Relaxed surfaces of BaPbLa2Ga2O8 (P21)

Miller indices refer to the conventional cell with roughly a = 10.0 Å, b = 7.2 Å, c = 5.9 Å, beta = 90.3°. A slab's termination, or an adsorbate's site, needn't be the most stable one. Unless it was free, the lattice is the bulk crystal's, which may come from another functional.

A (110) slab (4 Ba, 8 Ga, 8 La, 32 O and 4 Pb atoms), relaxed in r2SCAN with the first 20 atoms held:
56
Lattice="5.945 0 0 -0.1029 12.3515 0 0 0 27.4567" pbc="T T F"
La 0.044 2.301 11.852
La 2.781 8.508 11.874
Pb 5.466 5.989 12.012
O 3.139 5.973 12.226
Ga 2.828 4.147 12.456
Pb 0.274 10.724 13.056
O 2.6 10.932 13.107
O 4.395 3.589 13.271
O 1.543 3.67 13.688
O 4.196 8.365 13.769
O 1.226 8.674 13.942
Ba 3.051 1.223 14.076
O 5.933 1.279 14.171
Ga 5.702 7.934 14.761
Ba 2.791 6.072 15.038
O 5.854 6.144 15.121
La 5.798 3.622 15.37
La 2.959 9.808 15.407
Ga 0.141 0.379 15.76
O 1.543 11.655 15.861
O 4.032 4.016 8.082
Ba 3.239 9.013 8.221
O 1.291 4.208 8.309
O 5.753 9.704 8.353
Ba 2.609 2.008 8.828
Ga 5.624 3.626 8.841
O 5.763 1.729 9.094
La 2.844 5.35 9.528
O 1.715 7.568 9.688
La 5.611 11.74 9.74
Ga 0.132 8.516 9.753
O 4.55 7.557 10.157
O 3.434 10.524 10.156
O 5.166 4.303 10.59
O 2.213 3.431 10.895
O 1.454 0.327 11.062
O 0.633 9.765 11.066
O 4.405 0.532 11.417
Ga 2.871 11.736 11.445
O 4.364 11.877 15.923
O 3.685 2.342 16.179
O 5.199 8.708 16.37
O 2.18 7.825 16.612
O 0.641 1.609 17.062
O 1.442 4.42 17.236
O 4.44 4.821 17.186
Ga 3.139 3.584 17.442
La 2.957 0.304 17.565
La -0.055 6.678 17.674
O 2.948 10.336 17.97
Ga 2.626 8.516 18.319
Pb 5.459 9.816 18.46
Pb 0.589 2.951 18.827
O 2.744 2.446 18.863
O 4.268 7.974 18.895
O 1.03 8.187 19.112

A (101) slab (4 Ba, 8 Ga, 8 La, 32 O and 4 Pb atoms), relaxed in r2SCAN:
56
Lattice="7.2485 0 0 0 11.5823 0 0 0 25.3152" pbc="T T F"
Pb 5.878 5.515 7.648
O 3.726 5.322 8.076
Ba 4.81 10.205 8.41
O 5.604 7.459 8.453
O 5.266 1.211 8.638
Ga 2.31 4.481 8.834
O 1.752 2.8 8.927
O 2.239 8.505 8.92
Ga 1.603 10.133 8.989
O 2.588 11.571 8.992
O 1.038 5.688 9.343
O 7.13 10.306 9.308
La 7.24 1.278 9.656
La 3.614 6.959 9.976
La 3.659 1.777 10.161
La 7.195 7.691 10.262
O 3.391 4.38 10.712
O 4.858 8.809 10.899
O 5.943 2.916 11.105
O 5.687 6.06 11.165
O 5.406 0.191 11.294
O 1.361 1.483 11.597
Ga 5.004 4.412 11.671
Ba 1.04 4.333 11.798
O 1.808 7.095 11.829
Ga 5.631 10.088 11.989
O 0.051 9.324 12.329
Pb 2.18 10.012 12.291
Pb 5.804 1.57 13.025
O 3.676 2.258 12.986
Ga 2.006 1.494 13.326
O 5.432 4.487 13.486
Ba 4.664 7.249 13.518
Ga 1.38 7.17 13.644
O 4.985 10.099 13.718
O 1.782 11.392 14.021
O 2.063 5.522 14.15
O 2.318 8.666 14.21
O 1.234 2.773 14.416
O 7.015 7.202 14.603
La 3.57 3.892 15.054
La 0.034 9.805 15.155
La 7.238 4.623 15.339
La 3.615 10.304 15.659
O 3.506 1.276 16.008
O 4.662 5.895 15.972
O 6.212 0.012 16.324
Ga 5.228 1.449 16.326
O 5.864 3.078 16.395
O 5.376 8.783 16.388
Ga 5.934 7.102 16.481
O 1.642 10.371 16.677
Ba 1.186 1.378 16.906
O 1.98 4.123 16.863
O 0.101 6.26 17.239
Pb 2.254 6.067 17.667

A (111) slab (6 Ba, 12 Ga, 12 La, 48 O and 6 Pb atoms), relaxed in r2SCAN with the first 33 atoms held:
84
Lattice="9.3747 0 0 3.7049 10.9738 0 0 0 28.3385" pbc="T T F"
O 3.327 6.725 11.951
O 7.066 10.731 11.97
Ba 6.577 5.594 12.089
La 10.218 6.906 12.06
O 5.932 2.693 12.193
La 8.397 2.33 12.491
O 7.998 8.006 12.552
O 8.879 4.775 12.822
Pb 8.978 10.69 13.126
O 5.045 9.078 13.623
O 11.242 8.584 13.66
Ga 6.748 8.442 13.847
La 1.938 0.51 14.04
Ga 5.402 2.918 13.954
O 8.782 0.39 14.167
O 4.719 4.582 14.307
O 4.294 1.526 14.414
O 11.038 5.803 14.427
La 3.766 6.927 14.43
O 10.155 2.77 14.528
Ga 9.668 4.57 14.461
O 7.13 3.03 14.678
O 6.487 6.835 14.71
O 7.629 9.781 14.803
Ga 11.731 9.852 14.89
Ba 9.214 7.629 15.751
Pb 8.553 1.946 16.016
O 10.351 10.364 16.016
O 8.932 4.832 16.14
La 6.448 5.014 16.249
O 3.296 8.839 16.159
Ba 2.807 3.702 16.278
O 2.162 0.801 16.382
O 9.891 4.928 7.994
Ba 10.46 7.633 8.143
O 11.624 10.05 8.32
La 2.543 4.247 8.646
Pb 9.295 0.741 8.667
O 3.132 6.477 8.728
O 5.097 0.117 9.502
Ga 8.994 4.918 9.625
Ga 10.463 10.419 9.733
O 5.292 10.61 9.679
O 3.207 2.354 10.013
La 5.708 2.458 10.002
O 8.592 6.684 10.004
O 7.757 3.707 10.16
O 4.517 4.633 10.274
Ga 4.147 6.47 10.264
La 7.454 8.853 10.382
O 7.829 0.774 10.532
O 5.571 7.596 10.457
O 10.727 4.79 10.567
O 10.308 8.789 10.562
Ga 2.439 0.862 10.748
Ba 3.614 9.441 11.577
O 1.199 1.584 11.923
Pb 2.822 3.854 12.015
O 4.141 5.978 16.707
La 4.627 0.375 16.914
O 4.662 2.704 17.633
O 7.405 6.746 17.611
Pb 5.239 8.847 17.59
O 10.615 7.048 17.777
Ga 1.488 0.97 18.095
Ga 2.986 6.519 18.065
La 11.336 9.642 18.204
O 7.25 3.933 18.304
O 1.224 2.747 18.44
O 4 10.666 18.447
La 9.423 4.947 18.527
O 6.494 0.793 18.581
O 8.871 9.332 18.587
Ga 6.176 2.561 18.838
Ga 8.086 7.705 19.029
O 3.832 7.847 18.972
O 3.104 0.66 19.062
O 2.765 4.99 19.101
La 3.235 2.954 19.84
O 6.644 8.498 19.946
Ba 5.831 5.907 19.989
O 8.51 6.28 20.11
O 5.361 3.265 20.364
Pb 7.82 10.244 20.449

A (301) slab (8 Ba, 16 Ga, 16 La, 64 O and 8 Pb atoms), relaxed in r2SCAN:
112
Lattice="7.2485 0 0 0 20.3581 0 0 0 27.4192" pbc="T T F"
O 5.562 18.894 8.249
O 5.121 8.605 8.277
O 6.452 13.599 8.262
O 4.297 3.371 8.425
O 3.772 15.362 8.54
La 7.04 7.858 8.925
O 2.258 19.592 8.87
Ba 4.889 0.93 8.977
O 1.735 9.324 8.99
La 3.834 17.68 9.002
Ba 1.649 14.232 9.139
Ga 5.353 14.725 9.19
Pb 5.831 11.749 9.268
O 7.229 3.32 9.403
Pb 2.194 4.074 9.4
Ga 5.568 4.17 9.418
O 3.511 12.165 9.407
O 5.513 6.021 9.631
Ga 1.577 0.64 9.687
La 3.655 7.866 9.712
Ga 2.314 10.848 9.725
O 5.995 16.332 9.835
La 7.158 18.301 9.766
O 7.156 0.471 10.288
O 2.521 1.985 10.384
O 1.366 6.934 10.544
O 1.833 16.884 10.463
O 1.086 11.782 10.739
O 5.426 13.657 10.837
O 5.98 8.444 10.995
O 4.779 18.671 10.992
O 5.176 3.744 11.259
O 3.399 9.893 11.275
La 7.222 2.507 11.775
O 1.807 4.269 11.897
O 2.169 14.364 11.862
Pb 5.797 6.1 11.953
La 3.566 12.523 11.987
Ga 1.969 6.092 12.074
O 3.687 6.862 12.138
Ga 1.485 16.084 12.091
Ga 5.017 9.47 12.177
Ba 1.014 9.356 12.261
Ba 4.783 16.089 12.255
O 0.081 18.647 12.318
Ga 5.629 19.456 12.403
O 5.671 11.159 12.543
Pb 2.258 19.235 12.506
O 5.417 0.918 12.618
La 7.177 13.106 12.639
La 3.635 2.809 12.76
O 7.197 15.67 13.023
O 2.439 17.126 13.341
O 1.483 1.719 13.425
O 1.252 6.756 13.647
O 1.692 11.691 13.598
O 5.316 8.667 13.822
O 4.876 13.602 13.772
O 5.108 18.639 13.994
O 6.063 3.232 14.078
O 3.573 4.689 14.396
La 0.011 17.549 14.659
La 3.553 7.252 14.78
O 1.792 19.44 14.802
Pb 5.882 1.123 14.913
O 2.047 9.199 14.876
Ga 2.005 0.902 15.016
O 3.705 1.711 15.101
Ba 1.159 4.269 15.164
Ga 1.393 10.888 15.242
Ba 4.638 11.002 15.158
Ga 5.109 4.274 15.328
O 0.063 13.496 15.281
Ga 5.593 14.266 15.345
La 7.19 7.835 15.432
Pb 2.173 14.258 15.466
O 5.431 16.09 15.523
O 5.793 5.994 15.557
La 3.598 17.851 15.645
O 7.024 10.465 16.145
O 1.552 16.614 16.16
O 1.154 1.687 16.427
O 2.355 11.914 16.424
O 1.802 6.702 16.582
O 4.71 8.576 16.68
O 4.99 13.424 16.876
O 5.457 3.474 16.956
O 6.145 18.373 17.035
O 3.532 19.887 17.131
O 2.371 4.026 17.584
La 3.534 2.057 17.653
Ga 5.938 9.51 17.694
La 0.031 12.493 17.707
Ga 5.201 19.718 17.732
O 1.888 14.337 17.789
O 7.135 8.194 18.012
Ga 1.944 16.188 18.001
Pb 5.818 16.285 18.019
O 3.605 17.039 18.016
Ga 1.728 5.633 18.23
Pb 2.207 8.609 18.151
Ba 5.274 6.126 18.28
La 0.209 2.678 18.418
O 5.36 11.034 18.43
Ba 1.265 19.428 18.442
O 5.882 0.766 18.549
La 3.416 12.5 18.494
O 0.148 4.996 18.88
O 0.673 16.988 18.994
O 1.496 11.753 19.142
O 1.938 1.464 19.17
O 2.828 6.759 19.157
